Relaxed structures: Im-3m Mo(100) on I4/mcm Ba3SiO5(001)

5 cells of Mo(100) on 1 of Ba3SiO5(001), with [012] along [100]; the film is strained by +3.0% and +3.0% in the plane and −1.8% along its normal. The learned potential PET-MAD placed the film on the substrate, for up to three pairs of terminations. DFT then relaxed up to 6 Å on each side of the interface, with the rest of the substrate held and the rest of the film rigid, and the same atoms of each slab alone.

The slab of I4/mcm Ba3SiO5(001) alone (24 Ba, 40 O and 8 Si atoms), relaxed in r2SCAN+rVV10:
72
Lattice="7.2517 0 0 0 7.2517 0 0 0 35.84" pbc="T T F"
O 7.238 7.24 6.844
Ba 6.087 1.927 6.907
Ba 1.157 5.317 6.904
O 0.989 2.771 8.52
O 6.267 4.454 8.504
O 4.512 1.065 8.612
O 2.743 6.19 8.598
Si 0.001 3.621 9.505
Si 3.626 7.249 9.483
Ba 0.002 0.002 9.628
Ba 3.626 3.628 9.577
O 2.65 0.859 10.515
O 6.375 2.658 10.515
O 0.876 4.599 10.503
O 4.601 6.378 10.509
O 0 0 12.317
Ba 4.944 1.318 12.317
Ba 1.318 2.308 12.317
O 3.626 3.626 12.317
Ba 5.934 4.944 12.317
Ba 2.308 5.934 12.317
O 2.697 0.929 14.144
O 6.323 2.697 14.144
O 0.929 4.555 14.144
O 4.555 6.323 14.144
Ba 0 0 15.128
Si 3.626 0 15.128
Si 0 3.626 15.128
Ba 3.626 3.626 15.128
O 4.555 0.929 16.111
O 0.929 2.697 16.111
O 6.323 4.555 16.111
O 2.697 6.323 16.111
O 0 0 17.938
Ba 2.308 1.318 17.938
Ba 5.934 2.308 17.938
O 3.626 3.626 17.938
Ba 1.318 4.944 17.938
Ba 4.944 5.934 17.938
O 4.555 0.929 19.764
O 0.929 2.697 19.764
O 6.323 4.555 19.764
O 2.697 6.323 19.764
Ba 0 0 20.748
Si 3.626 0 20.748
Si 0 3.626 20.748
Ba 3.626 3.626 20.748
O 2.697 0.929 21.732
O 6.323 2.697 21.732
O 0.929 4.555 21.732
O 4.555 6.323 21.732
O 3.631 3.624 23.487
Ba 4.938 1.32 23.558
Ba 1.312 2.326 23.574
Ba 5.938 4.928 23.583
Ba 2.316 5.93 23.564
O 7.248 7.251 23.679
O 2.829 1.031 25.373
O 6.262 2.79 25.372
O 1.008 4.464 25.375
O 4.401 6.198 25.421
Ba 3.636 3.604 26.25
Ba 0.001 0.009 26.318
Si 3.611 0.008 26.399
Si 0.009 3.627 26.401
O 0.873 2.546 27.275
O 6.396 4.704 27.277
O 4.669 0.769 27.391
O 2.549 6.548 27.422
Ba 4.802 5.592 28.921
Ba 2.443 1.679 28.953
O 3.626 3.637 29.006

The strained slab of Im-3m Mo(100) alone (40 Mo atoms), relaxed in r2SCAN+rVV10:
40
Lattice="7.2517 0 0 0 7.2517 0 0 0 24" pbc="T T F"
Mo 3.641 0.013 6.775
Mo 0.739 1.464 6.775
Mo 5.089 2.915 6.775
Mo 2.192 4.363 6.775
Mo 6.54 5.819 6.775
Mo 5.808 0.736 8.066
Mo 2.908 2.187 8.066
Mo 0.007 3.637 8.066
Mo 4.358 5.087 8.066
Mo 1.457 6.538 8.066
Mo 3.631 0.011 9.716
Mo 0.731 1.462 9.717
Mo 5.082 2.913 9.716
Mo 2.181 4.362 9.717
Mo 6.532 5.813 9.716
Mo 5.806 0.736 11.173
Mo 2.906 2.186 11.173
Mo 0.005 3.637 11.174
Mo 4.356 5.087 11.173
Mo 1.456 6.537 11.173
Mo 3.63 0.011 12.787
Mo 0.729 1.461 12.787
Mo 5.08 2.912 12.787
Mo 2.179 4.362 12.787
Mo 6.53 5.812 12.787
Mo 5.808 0.733 14.287
Mo 2.907 2.183 14.287
Mo 0.006 3.633 14.287
Mo 4.357 5.084 14.287
Mo 1.457 6.534 14.287
Mo 3.632 0.009 15.918
Mo 0.732 1.459 15.918
Mo 5.083 2.909 15.918
Mo 2.182 4.36 15.918
Mo 6.533 5.81 15.918
Mo 5.812 0.732 17.198
Mo 2.911 2.182 17.198
Mo 0.011 3.633 17.198
Mo 4.362 5.083 17.198
Mo 1.461 6.533 17.198
